Relaxed point defects in KLi2P (Pmmn)

Each is one defect in a periodic cell, named by the atoms that it adds and removes. Nearby atoms may have rearranged, and its site needn't be the most stable one. Unless it was free, the lattice is the bulk crystal's, which may come from another functional.

One K vacancy (K15Li32P16), relaxed in r2SCAN:
63
Lattice="0 0 12.2825 8.6384 6.5415 6.1413 -17.2768 0 -12.2825" pbc="T T T"
K -14.123 1.75 -8.631
Li -11.878 3.61 -6.665
Li -14.027 0.329 -5.57
Li -9.71 2.882 -5.569
Li -9.669 0.267 -5.511
P -7.559 1.668 -5.265
P -11.856 1.591 -5.155
K -7.559 4.906 -3.706
K -9.633 1.521 -2.49
K -5.484 1.521 -2.49
K -14.054 1.652 -2.438
P -9.717 4.906 -0.982
P -5.4 4.906 -0.982
Li -11.889 3.622 -0.6
Li -7.559 3.632 -0.608
Li -3.229 3.622 -0.6
Li -7.559 6.18 -0.608
Li -3.229 6.191 -0.6
Li -14.045 0.389 0.573
Li -9.717 0.381 0.638
Li -5.4 0.381 0.638
Li -1.072 0.389 0.573
Li -9.729 2.942 0.571
Li -5.388 2.942 0.571
Li -1.03 3.004 0.63
P 1.08 1.603 0.876
P -7.559 1.663 0.921
P -11.899 1.68 0.986
P -3.218 1.68 0.986
K -7.559 4.906 2.457
K -3.166 4.906 2.528
K -9.702 1.619 3.703
K -5.416 1.619 3.703
K -0.994 1.75 3.652
P -9.732 4.906 5.202
P -5.385 4.906 5.202
P -1.12 4.906 5.359
P 3.28 4.906 5.359
Li -7.559 3.641 5.543
Li 1.08 3.651 5.513
Li -7.559 6.171 5.543
Li 1.08 6.161 5.513
Li -3.239 3.61 5.618
Li -3.239 6.202 5.618
Li 5.399 6.202 5.618
Li -1.09 0.329 6.712
Li -5.407 2.882 6.714
Li -5.448 0.267 6.772
Li -1.078 2.89 6.779
Li 3.238 2.89 6.779
P -3.261 1.591 7.127
P 1.08 1.608 7.062
K -3.265 4.906 8.607
K 1.08 4.906 8.58
K 5.424 4.906 8.607
K -1.063 1.652 9.844
P -1.092 4.906 11.253
P 3.252 4.906 11.253
Li 5.388 6.191 11.683
Li 1.08 3.672 11.769
Li 1.08 6.14 11.769
Li 3.19 3.004 12.913
K 5.326 4.906 14.81
